Computed properties of SrPtCl6 (R-3m)

This crystal was derived from SrPtBr6 (R-3m; itself a constructed crystal) by replacing Br by Cl.

The geometry is from r2SCAN+D3(BJ) (our DFT code, 500 eV cutoff) under symmetry constraints. Values from the hybrid HSE06+D3 (VASP) and rVV10 (VASP) follow a separate relaxation.

Computing times, on virtual CPUs of a shared Intel Xeon server
Method | k-points | One run
r2SCAN+D3(BJ) (our DFT code) | 4×4×4 | 39 s on 1 CPU
r2SCAN+D3(BJ) (VASP) | 4×4×4 | not given
rVV10 (VASP) | 4×4×4 | not given
TASK (VASP) | 4×4×4 | not given
r2SCAN (Quantum ESPRESSO) | 4×4×4 | not given
HSE06+D3 (VASP) | 3×3×3 | not given
DD-RSH-CAM (VASP) | 2×2×2 | not given
One run is the wall time to compute the 8-atom cell from scratch, at fixed geometry with those k-points, plus any analysis of its bands, orbitals and charges, which differs between methods. One run of DD-RSH-CAM (VASP) leaves out the run for its permittivity. Semilocal runs correct the energies, forces and stresses of HSE06+D3 (VASP) for a coarse k-mesh, and a single run's time leaves them out.

A machine-learned potential finds that this structure, once disturbed, distorts and gains at least 54 meV per atom. Spin-orbit coupling is left out of the properties listed below, though the crystal holds Pt. HSE06+D3 (VASP): In tests on layered crystals, this functional mostly had a layer's own lattice within 1%, but put the layers 2 to 3% too far apart. The HSE06+D3 k-mesh is coarse, which can put its gap about 0.05 eV off.

Band gap (eV): r2SCAN+D3(BJ) gives 1.84, HSE06+D3 gives 3.12, rVV10 gives 1.33
Formation energy (eV/atom): r2SCAN+D3(BJ) gives −1.473, rVV10 gives −1.374
Volume per atom (Å³): r2SCAN+D3(BJ) gives 25.64, HSE06+D3 gives 28.06, rVV10 gives 25.29
Harmonic-mean hole mass (m_e): HSE06+D3 gives 2.33

In r2SCAN+D3(BJ) the gap is nearly direct; the valence edge is mainly Cl p and Pt d; the conduction edge is mainly Cl p and Pt d. TASK in the program VASP disagrees on the harmonic-mean hole mass, giving 3.12 m_e. Local-orbital LDA in the program SIESTA has no result, as it relaxes the parent to another structure.

At 0 K, the machine-learned potential PET-OMat-S+D3(BJ) finds it unstable, with imaginary vibration at the zone centre (down to 64i cm⁻¹).

The crystal is trigonal (R-3m). Its primitive cell in extended XYZ format, in Å:
8
Lattice="4.8399 2.7943 2.5277 -4.8399 2.7943 2.5277 0 -5.5886 2.5277" pbc="T T T"
Cl 1.616 -0.933 5.175
Cl -1.616 0.933 2.408
Cl 0 1.866 5.175
Cl 0 -1.866 2.408
Cl -1.616 -0.933 5.175
Cl 1.616 0.933 2.408
Sr 0 0 0
Pt 0 0 3.792